Relaxed structures: P4/nmm SnO(001) on Pm-3m BaZrO3(100)

5 cells of SnO(001) on 4 of BaZrO3(100), with [2-10] along [010]; the film is strained by −1.2% and −1.2% in the plane and +1.1% along its normal. The learned potential PET-MAD placed the film on the substrate, for up to three pairs of terminations. DFT then relaxed up to 6 Å on each side of the interface, with the rest of the substrate held and the rest of the film rigid, and the same atoms of each slab alone.

The interface (20 Ba, 110 O, 50 Sn and 20 Zr atoms), relaxed in r2SCAN+rVV10:
200
Lattice="8.3894 0 0 0 8.3894 0 0 0 57.6" pbc="T T F"
O 2.089 2.092 6.847
O 6.283 2.092 6.847
O 2.089 6.287 6.847
O 6.283 6.287 6.847
Ba 0.007 0.002 6.997
Ba 4.201 0.002 6.997
Ba 0.007 4.197 6.997
Ba 4.201 4.197 6.997
Zr 2.098 2.097 8.889
O 4.193 2.091 8.915
Zr 6.293 2.097 8.889
O 8.388 2.091 8.915
O 2.095 4.192 8.914
O 6.29 4.192 8.914
Zr 2.098 6.291 8.889
O 4.193 6.285 8.915
Zr 6.293 6.291 8.889
O 8.388 6.285 8.915
O 2.095 8.387 8.914
O 6.29 8.387 8.914
O 2.097 2.096 11.039
O 6.292 2.096 11.039
O 2.097 6.29 11.039
O 6.292 6.29 11.039
Ba 0 -0.001 11.062
Ba 4.195 -0.001 11.062
Ba 0 4.194 11.062
Ba 4.195 4.194 11.062
O 2.097 0 13.129
O 6.292 0 13.129
O 0 2.097 13.129
Zr 2.097 2.097 13.129
O 4.195 2.097 13.129
Zr 6.292 2.097 13.129
O 2.097 4.195 13.129
O 6.292 4.195 13.129
O 0 6.292 13.129
Zr 2.097 6.292 13.129
O 4.195 6.292 13.129
Zr 6.292 6.292 13.129
Ba 0 0 15.226
Ba 4.195 0 15.226
O 2.097 2.097 15.226
O 6.292 2.097 15.226
Ba 0 4.195 15.226
Ba 4.195 4.195 15.226
O 2.097 6.292 15.226
O 6.292 6.292 15.226
O 2.097 0 17.324
O 6.292 0 17.324
O 0 2.097 17.324
Zr 2.097 2.097 17.324
O 4.195 2.097 17.324
Zr 6.292 2.097 17.324
O 2.097 4.195 17.324
O 6.292 4.195 17.324
O 0 6.292 17.324
Zr 2.097 6.292 17.324
O 4.195 6.292 17.324
Zr 6.292 6.292 17.324
Ba 0 0 19.421
Ba 4.195 0 19.421
O 2.097 2.097 19.421
O 6.292 2.097 19.421
Ba 0 4.195 19.421
Ba 4.195 4.195 19.421
O 2.097 6.292 19.421
O 6.292 6.292 19.421
O 2.098 0.003 21.524
Zr 2.098 2.102 21.5
O 4.191 2.096 21.485
Zr 6.287 2.098 21.5
O 8.386 2.094 21.524
O 2.094 4.198 21.486
O 6.296 4.191 21.485
O 0.003 6.294 21.524
Zr 2.102 6.291 21.5
O 4.198 6.292 21.486
Zr 6.291 6.287 21.5
O 6.292 8.386 21.524
O 6.22 2.127 23.617
O 2.127 2.168 23.618
O 6.262 6.219 23.618
O 2.168 6.262 23.618
Ba 4.194 -0.001 23.684
Ba -0.001 4.194 23.683
Ba 4.194 4.194 23.694
Ba 0 8.388 23.676
O 2.085 0.029 25.549
O 8.359 2.086 25.545
O 0.029 6.303 25.549
O 6.303 8.359 25.546
Zr 2.074 2.117 25.609
Zr 6.27 2.074 25.608
Zr 2.117 6.314 25.611
Zr 6.314 6.27 25.61
O 4.171 2.086 25.694
O 2.086 4.217 25.696
O 6.301 4.17 25.695
O 4.217 6.302 25.697
Sn 5.901 0.898 28.77
Sn 0.898 2.466 28.77
Sn 4.183 4.183 28.758
Sn 7.468 5.901 28.772
Sn 2.467 7.468 28.772
O 8.376 4.183 29.789
O 4.185 8.376 29.789
O 1.693 0.736 29.945
O 7.63 1.696 29.946
O 0.736 6.674 29.946
O 6.671 7.63 29.947
O 5.07 2.507 30.001
O 2.507 3.296 30.002
O 5.858 5.069 30
O 3.297 5.858 30.001
Sn 3.368 1.614 31.091
Sn 6.75 3.368 31.093
Sn 1.615 4.998 31.092
Sn 4.998 6.749 31.093
Sn 8.377 8.379 31.116
Sn 5.859 0.824 33.624
Sn 0.825 2.502 33.624
Sn 4.181 4.18 33.624
Sn 7.537 5.858 33.624
Sn 2.503 7.536 33.624
O 1.664 0.824 34.791
O 7.536 1.662 34.79
O 5.02 2.502 34.791
O 2.502 3.34 34.79
O 8.375 4.18 34.791
O 5.858 5.018 34.79
O 3.342 5.858 34.791
O 0.825 6.696 34.79
O 6.698 7.536 34.791
O 4.18 8.374 34.79
Sn 3.343 1.663 35.957
Sn 6.699 3.341 35.957
Sn 1.665 5.019 35.957
Sn 5.021 6.696 35.957
Sn 8.377 8.374 35.957
Sn 5.859 0.824 38.446
Sn 0.825 2.502 38.446
Sn 4.181 4.18 38.446
Sn 7.537 5.858 38.446
Sn 2.503 7.536 38.446
O 1.664 0.824 39.612
O 7.536 1.662 39.612
O 5.02 2.502 39.612
O 2.502 3.34 39.612
O 8.375 4.18 39.612
O 5.858 5.018 39.612
O 3.342 5.858 39.612
O 0.825 6.696 39.612
O 6.698 7.536 39.612
O 4.18 8.374 39.612
Sn 3.343 1.663 40.779
Sn 6.699 3.341 40.779
Sn 1.665 5.019 40.779
Sn 5.021 6.696 40.779
Sn 8.377 8.374 40.779
Sn 5.859 0.824 43.267
Sn 0.825 2.502 43.267
Sn 4.181 4.18 43.267
Sn 7.537 5.858 43.267
Sn 2.503 7.536 43.267
O 1.664 0.824 44.434
O 7.536 1.662 44.433
O 5.02 2.502 44.434
O 2.502 3.34 44.433
O 8.375 4.18 44.434
O 5.858 5.018 44.433
O 3.342 5.858 44.434
O 0.825 6.696 44.433
O 6.698 7.536 44.434
O 4.18 8.374 44.433
Sn 3.343 1.663 45.6
Sn 6.699 3.341 45.6
Sn 1.665 5.019 45.6
Sn 5.021 6.696 45.6
Sn 8.377 8.374 45.6
Sn 5.86 0.83 48.184
Sn 0.826 2.508 48.184
Sn 4.182 4.186 48.184
Sn 7.538 5.864 48.184
Sn 2.504 7.542 48.184
O 7.537 1.67 49.348
O 2.503 3.348 49.348
O 5.859 5.025 49.348
O 0.825 6.703 49.348
O 4.181 8.381 49.348
O 1.665 0.831 49.355
O 5.021 2.509 49.355
O 8.377 4.186 49.355
O 3.343 5.864 49.355
O 6.699 7.542 49.355
Sn 3.344 1.669 50.53
Sn 6.699 3.347 50.53
Sn 1.666 5.025 50.53
Sn 5.022 6.703 50.53
Sn 8.377 8.381 50.53

The strained slab of P4/nmm SnO(001) alone (50 O and 50 Sn atoms), relaxed in r2SCAN+rVV10:
100
Lattice="8.3894 0 0 0 8.3894 0 0 0 35.84" pbc="T T F"
Sn 5.856 0.82 7.039
Sn 0.822 2.497 7.039
Sn 4.178 4.175 7.039
Sn 7.534 5.853 7.039
Sn 2.5 7.531 7.039
O 1.661 0.819 8.212
O 7.534 1.659 8.212
O 5.017 2.497 8.212
O 2.5 3.337 8.212
O 8.373 4.175 8.212
O 5.856 5.014 8.212
O 3.339 5.853 8.212
O 0.822 6.692 8.212
O 6.695 7.531 8.212
O 4.178 8.37 8.212
Sn 3.339 1.658 9.378
Sn 6.694 3.336 9.378
Sn 1.661 5.014 9.378
Sn 5.017 6.692 9.378
Sn 8.372 8.37 9.378
Sn 5.856 0.814 11.935
Sn 0.823 2.492 11.935
Sn 4.178 4.17 11.935
Sn 7.534 5.848 11.935
Sn 2.501 7.526 11.935
O 1.661 0.814 13.102
O 7.534 1.652 13.101
O 5.017 2.492 13.102
O 2.5 3.33 13.101
O 8.373 4.17 13.102
O 5.856 5.008 13.101
O 3.339 5.848 13.102
O 0.822 6.686 13.101
O 6.695 7.526 13.102
O 4.178 8.364 13.101
Sn 3.341 1.652 14.268
Sn 6.696 3.33 14.268
Sn 1.663 5.008 14.268
Sn 5.019 6.686 14.268
Sn 8.374 8.364 14.268
Sn 5.856 0.814 16.757
Sn 0.823 2.492 16.757
Sn 4.178 4.17 16.757
Sn 7.534 5.848 16.757
Sn 2.501 7.526 16.757
O 1.661 0.814 17.924
O 7.534 1.652 17.923
O 5.017 2.492 17.924
O 2.5 3.33 17.923
O 8.373 4.17 17.924
O 5.856 5.008 17.923
O 3.339 5.848 17.924
O 0.822 6.686 17.923
O 6.695 7.526 17.924
O 4.178 8.364 17.923
Sn 3.341 1.652 19.09
Sn 6.696 3.33 19.09
Sn 1.663 5.008 19.09
Sn 5.019 6.686 19.09
Sn 8.374 8.364 19.09
Sn 5.856 0.814 21.578
Sn 0.823 2.492 21.578
Sn 4.178 4.17 21.578
Sn 7.534 5.848 21.578
Sn 2.501 7.526 21.578
O 1.661 0.814 22.745
O 7.534 1.652 22.744
O 5.017 2.492 22.745
O 2.5 3.33 22.744
O 8.373 4.17 22.745
O 5.856 5.008 22.744
O 3.339 5.848 22.745
O 0.822 6.686 22.744
O 6.695 7.526 22.745
O 4.178 8.364 22.744
Sn 3.341 1.652 23.911
Sn 6.696 3.33 23.911
Sn 1.663 5.008 23.911
Sn 5.019 6.686 23.911
Sn 8.374 8.364 23.911
Sn 5.857 0.82 26.495
Sn 0.824 2.498 26.495
Sn 4.18 4.176 26.495
Sn 7.535 5.854 26.495
Sn 2.502 7.532 26.495
O 1.663 0.82 27.666
O 7.535 1.659 27.659
O 5.019 2.498 27.666
O 2.501 3.337 27.659
O 8.374 4.176 27.666
O 5.857 5.015 27.659
O 3.341 5.854 27.666
O 0.823 6.693 27.659
O 6.697 7.532 27.666
O 4.179 8.371 27.659
Sn 3.341 1.659 28.842
Sn 6.697 3.337 28.842
Sn 1.664 5.015 28.842
Sn 5.019 6.693 28.842
Sn 8.375 8.371 28.842

The interface (20 Ba, 110 O, 50 Sn and 20 Zr atoms), relaxed in r2SCAN+rVV10:
200
Lattice="8.3894 0 0 0 8.3894 0 0 0 57.6" pbc="T T F"
O 0.002 2.095 6.737
O 4.197 2.095 6.737
O 2.101 4.192 6.738
O 6.295 4.192 6.738
O 0.002 6.289 6.737
O 4.197 6.289 6.737
O 2.101 8.387 6.738
O 6.295 8.387 6.738
Zr 2.095 2.093 6.765
Zr 6.29 2.093 6.765
Zr 2.095 6.288 6.765
Zr 6.29 6.288 6.765
O 2.1 2.096 8.747
O 6.294 2.096 8.747
Ba 4.193 4.192 8.672
Ba 8.387 4.192 8.672
O 2.1 6.29 8.747
O 6.294 6.29 8.747
Ba 4.193 8.387 8.672
Ba 8.387 8.387 8.672
O 0.001 2.095 10.858
Zr 2.095 2.096 10.867
O 4.196 2.095 10.858
Zr 6.29 2.096 10.867
O 2.1 4.194 10.859
O 6.295 4.194 10.859
O 0.001 6.289 10.858
Zr 2.095 6.291 10.867
O 4.196 6.289 10.858
Zr 6.29 6.291 10.867
O 2.1 8.388 10.859
O 6.295 8.388 10.859
Ba 0 0 12.942
Ba 4.195 0 12.942
O 2.097 2.097 12.942
O 6.292 2.097 12.942
Ba 0 4.195 12.942
Ba 4.195 4.195 12.942
O 2.097 6.292 12.942
O 6.292 6.292 12.942
O 2.097 0 15.04
O 6.292 0 15.04
O 0 2.097 15.04
Zr 2.097 2.097 15.04
O 4.195 2.097 15.04
Zr 6.292 2.097 15.04
O 2.097 4.195 15.04
O 6.292 4.195 15.04
O 0 6.292 15.04
Zr 2.097 6.292 15.04
O 4.195 6.292 15.04
Zr 6.292 6.292 15.04
Ba 0 0 17.137
Ba 4.195 0 17.137
O 2.097 2.097 17.137
O 6.292 2.097 17.137
Ba 0 4.195 17.137
Ba 4.195 4.195 17.137
O 2.097 6.292 17.137
O 6.292 6.292 17.137
O 2.097 0 19.235
O 6.292 0 19.235
O 0 2.097 19.235
Zr 2.097 2.097 19.235
O 4.195 2.097 19.235
Zr 6.292 2.097 19.235
O 2.097 4.195 19.235
O 6.292 4.195 19.235
O 0 6.292 19.235
Zr 2.097 6.292 19.235
O 4.195 6.292 19.235
Zr 6.292 6.292 19.235
O 2.095 2.131 21.329
O 6.289 2.06 21.329
Ba 0.002 4.198 21.295
Ba 4.196 4.197 21.298
O 2.099 6.271 21.33
O 6.282 6.317 21.331
Ba 0.003 8.387 21.294
Ba 4.196 8.388 21.295
O 2.241 0.008 23.373
O 8.387 1.959 23.439
O 4.193 2.24 23.442
O 6.426 4.188 23.366
O 8.385 6.43 23.429
Zr 2.094 2.102 23.467
Zr 6.286 2.093 23.466
O 1.963 4.201 23.504
O 4.19 6.147 23.46
Zr 2.094 6.297 23.475
Zr 6.283 6.287 23.474
O 6.143 8.384 23.514
Ba 0.029 0.001 25.36
Ba 4.126 0.021 25.387
Ba 4.234 4.174 25.387
Ba 8.324 4.189 25.356
O 2.115 1.999 25.513
O 6.292 2.203 25.513
O 6.313 6.136 25.516
O 2.08 6.453 25.515
Sn 0.827 0.564 29
Sn 4.205 2.241 29.003
Sn 7.573 3.907 29.008
Sn 2.527 5.558 28.985
Sn 5.883 7.3 28.985
O 2.5 1.381 30.139
O 6.732 5.611 30.124
O 1.675 7.249 30.128
O 5.024 0.59 30.201
O 0.007 2.231 30.175
O 5.906 3.095 30.154
O 3.382 3.887 30.216
O 0.858 4.734 30.195
O 4.207 6.435 30.159
O 7.544 8.121 30.196
Sn 6.715 1.409 31.347
Sn 1.689 3.059 31.346
Sn 5.059 4.766 31.325
Sn 0.009 6.43 31.323
Sn 3.348 8.102 31.317
Sn 0.845 0.56 33.838
Sn 4.201 2.238 33.838
Sn 7.557 3.916 33.838
Sn 2.523 5.594 33.838
Sn 5.879 7.272 33.838
O 5.04 0.56 35.005
O 2.523 1.398 35.004
O 0.006 2.238 35.005
O 5.879 3.076 35.004
O 3.362 3.916 35.005
O 0.845 4.754 35.004
O 6.718 5.594 35.005
O 4.201 6.432 35.004
O 1.684 7.272 35.005
O 7.556 8.11 35.004
Sn 6.719 1.399 36.172
Sn 1.685 3.077 36.172
Sn 5.041 4.754 36.172
Sn 0.007 6.432 36.172
Sn 3.363 8.11 36.172
Sn 0.845 0.56 38.66
Sn 4.201 2.238 38.66
Sn 7.557 3.916 38.66
Sn 2.523 5.594 38.66
Sn 5.879 7.272 38.66
O 5.04 0.56 39.827
O 2.523 1.398 39.826
O 0.006 2.238 39.827
O 5.879 3.076 39.826
O 3.362 3.916 39.827
O 0.845 4.754 39.826
O 6.718 5.594 39.827
O 4.201 6.432 39.826
O 1.684 7.272 39.827
O 7.556 8.11 39.826
Sn 6.719 1.399 40.993
Sn 1.685 3.077 40.993
Sn 5.041 4.754 40.993
Sn 0.007 6.432 40.993
Sn 3.363 8.11 40.993
Sn 0.845 0.56 43.481
Sn 4.201 2.238 43.481
Sn 7.557 3.916 43.481
Sn 2.523 5.594 43.481
Sn 5.879 7.272 43.481
O 5.04 0.56 44.648
O 2.523 1.398 44.647
O 0.006 2.238 44.648
O 5.879 3.076 44.647
O 3.362 3.916 44.648
O 0.845 4.754 44.647
O 6.718 5.594 44.648
O 4.201 6.432 44.647
O 1.684 7.272 44.648
O 7.556 8.11 44.647
Sn 6.719 1.399 45.814
Sn 1.685 3.077 45.814
Sn 5.041 4.754 45.814
Sn 0.007 6.432 45.814
Sn 3.363 8.11 45.814
Sn 0.846 0.566 48.398
Sn 4.202 2.244 48.398
Sn 7.558 3.922 48.398
Sn 2.524 5.6 48.398
Sn 5.88 7.278 48.398
O 5.041 0.567 49.569
O 2.523 1.405 49.562
O 0.008 2.244 49.569
O 5.879 3.083 49.562
O 3.364 3.922 49.569
O 0.846 4.761 49.562
O 6.719 5.6 49.569
O 4.201 6.439 49.562
O 1.686 7.278 49.569
O 7.557 8.117 49.562
Sn 6.72 1.405 50.745
Sn 1.686 3.083 50.745
Sn 5.042 4.761 50.745
Sn 0.008 6.439 50.745
Sn 3.364 8.117 50.745
